Relaxed surfaces of Ta2O5 (Pnma)

Miller indices refer to the conventional cell with roughly a = 12.4 Å, b = 5.7 Å, c = 7.2 Å. A slab's termination, or an adsorbate's site, needn't be the most stable one. Unless it was free, the lattice is the bulk crystal's, which may come from another functional.

A (100) slab (20 O and 8 Ta atoms), relaxed in r2SCAN:
28
Lattice="5.7003 0 0 0 7.1363 0 0 0 28.4956" pbc="T T F"
O 1.425 0.042 7.603
Ta 1.425 6.764 9.271
O 2.97 5.75 9.699
O 5.58 5.75 9.699
O 1.425 1.215 10.337
Ta 4.275 4.829 10.771
O 2.899 3.5 11.079
O 5.651 3.5 11.079
Ta 1.425 2.493 11.748
O 4.275 5.843 12.345
O 0.065 1.321 12.793
O 2.786 1.321 12.793
Ta 4.275 0.387 13.263
O 1.425 3.66 13.427
O 4.275 0.092 15.069
Ta 1.425 3.955 15.233
O 2.915 4.89 15.702
O 5.636 4.89 15.702
O 1.425 2.275 16.151
Ta 4.275 6.061 16.748
O 0.049 7.068 17.416
O 2.801 7.068 17.416
Ta 1.425 1.261 17.725
O 4.275 4.784 18.159
O 0.12 2.182 18.796
O 2.73 2.182 18.796
Ta 4.275 3.196 19.225
O 4.275 3.61 20.892

A (201) slab (60 O and 24 Ta atoms), relaxed in r2SCAN:
84
Lattice="5.7003 0 0 0 18.8295 0 0 0 28.8643" pbc="T T F"
O 4.237 4.222 6.512
O 4.246 14.348 7.189
O 0.049 6.418 7.791
O 2.745 6.426 7.797
Ta 4.244 5.26 7.874
O 0.071 9.112 7.981
O 2.706 9.118 7.982
Ta 1.391 7.643 8.377
Ta 4.24 9.906 8.661
O 4.242 11.786 8.664
Ta 4.241 13.76 8.8
O 1.39 1.24 9.492
O 4.242 4.267 9.533
O 0.026 14.497 9.689
O 2.747 14.495 9.678
O 1.389 7.396 10.157
O 1.39 17.051 10.182
O 4.241 9.362 10.376
Ta 1.39 0.098 10.797
Ta 1.392 15.286 10.811
Ta 4.24 4.447 11.409
O 2.898 0.457 11.84
O 5.579 0.456 11.837
O 0.022 5.461 11.808
O 2.754 5.458 11.805
O 1.393 13.487 11.882
Ta 1.39 6.906 12.2
O 2.891 10.922 12.186
O 5.583 10.928 12.186
O 0.021 15.803 12.213
O 2.774 15.8 12.202
O 4.24 2.891 12.381
O 2.816 8.161 12.389
O 5.669 8.166 12.39
Ta 4.24 9.433 12.393
Ta 1.389 11.862 12.681
Ta 4.241 1.019 13.187
Ta 4.244 16.179 13.225
O 4.241 17.911 13.786
O 1.39 6.512 14.077
O 4.24 9.611 14.323
O 2.816 1.404 14.434
O 5.666 1.404 14.431
O 1.389 12.026 14.541
O 4.24 15.125 14.787
O 1.39 3.726 15.078
Ta 1.393 5.458 15.639
Ta 1.39 1.788 15.677
Ta 4.239 9.776 16.183
Ta 1.39 12.204 16.471
O 2.819 13.471 16.474
O 5.666 13.476 16.475
O 1.39 18.746 16.483
O 2.872 5.834 16.651
O 5.624 5.837 16.662
O 0.041 10.715 16.679
O 2.733 10.709 16.678
Ta 4.24 14.731 16.664
O 0.048 2.351 17.025
O 2.729 2.352 17.027
O 4.243 8.15 16.983
O 2.872 16.176 17.057
O 5.604 16.179 17.059
Ta 1.389 17.19 17.455
Ta 4.24 2.709 18.067
Ta 4.242 6.351 18.053
O 1.391 12.275 18.488
O 4.241 4.586 18.682
O 4.239 14.241 18.707
O 2.876 7.14 19.175
O 5.597 7.142 19.186
O 1.392 17.37 19.332
O 4.24 1.568 19.372
Ta 1.39 7.877 20.064
O 1.392 9.851 20.2
Ta 1.39 11.731 20.203
Ta 4.242 13.994 20.488
O 2.921 12.525 20.883
O 5.556 12.519 20.882
Ta 1.394 16.377 20.991
O 2.899 15.219 21.074
O 5.595 15.211 21.067
O 1.396 7.289 21.675
O 1.387 17.415 22.352
